Relaxed structures: Pm-3m RuAl(110) on F-43m InAs(110)

2 cells of RuAl(110) on 1 of InAs(110), with [1-10] along [1-10]; the film is strained by +2.2% and +2.2% in the plane and −1.4% along its normal. The learned potential PET-MAD placed the film on the substrate, for up to three pairs of terminations. DFT then relaxed up to 6 Å on each side of the interface, with the rest of the substrate held and the rest of the film rigid, and the same atoms of each slab alone.

The interface (12 Al, 11 As, 11 In and 12 Ru atoms), relaxed in r2SCAN+rVV10:
46
Lattice="4.3047 0 0 0 6.0877 0 0 0 48" pbc="T T F"
As 2.158 1.722 6.856
In 0.003 0.433 7.589
In 2.162 3.034 9.168
As 0.009 4.554 9.29
In 0.003 0.021 11.442
As 2.156 1.553 11.383
In 2.152 3.044 13.559
As 0 4.566 13.559
In 0 0 15.712
As 2.152 1.522 15.712
In 2.152 3.044 17.864
As 0 4.566 17.864
In 0 0 20.017
As 2.152 1.522 20.017
In 2.152 3.044 22.169
As 0 4.566 22.169
As 2.163 1.51 24.323
In 0.006 6.081 24.317
In 2.269 3.029 26.476
As 0.091 4.565 26.464
In 4.08 6.046 28.597
As 1.792 1.865 28.841
Ru 2.168 0.169 30.622
Ru 2.109 3.227 30.783
Al 4.263 1.769 30.979
Al 4.291 4.693 30.972
Al 2.136 1.693 32.845
Ru 4.295 0.195 32.904
Al 2.135 4.787 32.91
Ru 4.283 3.236 32.975
Ru 2.129 0.199 34.965
Al 4.282 1.697 35
Ru 2.128 3.232 34.956
Al 4.282 4.775 35.001
Al 2.131 1.713 37.039
Al 2.131 4.757 37.039
Ru 4.285 0.192 37.056
Ru 4.285 3.236 37.056
Ru 2.132 0.192 39.091
Al 4.284 1.713 39.125
Ru 2.132 3.235 39.091
Al 4.284 4.757 39.125
Al 2.132 1.715 41.128
Al 2.132 4.759 41.128
Ru 4.284 0.193 41.152
Ru 4.284 3.237 41.152

The strained slab of Pm-3m RuAl(110) alone (12 Al and 12 Ru atoms), relaxed in r2SCAN+rVV10:
24
Lattice="4.3047 0 0 0 6.0877 0 0 0 24" pbc="T T F"
Ru 2.145 0.175 6.844
Ru 2.145 3.22 6.844
Al 4.298 1.698 6.867
Al 4.298 4.742 6.868
Ru 4.296 0.176 8.914
Al 2.144 1.697 8.89
Ru 4.296 3.219 8.914
Al 2.144 4.741 8.89
Ru 2.144 0.175 10.963
Al 4.296 1.698 10.969
Ru 2.144 3.219 10.963
Al 4.296 4.741 10.969
Ru 4.295 0.175 13.042
Al 2.142 1.697 13.024
Ru 4.295 3.219 13.042
Al 2.142 4.741 13.024
Ru 2.143 0.175 15.077
Al 4.295 1.697 15.111
Ru 2.143 3.219 15.077
Al 4.295 4.741 15.111
Ru 4.295 0.177 17.138
Al 2.142 1.699 17.114
Ru 4.295 3.221 17.138
Al 2.142 4.743 17.114
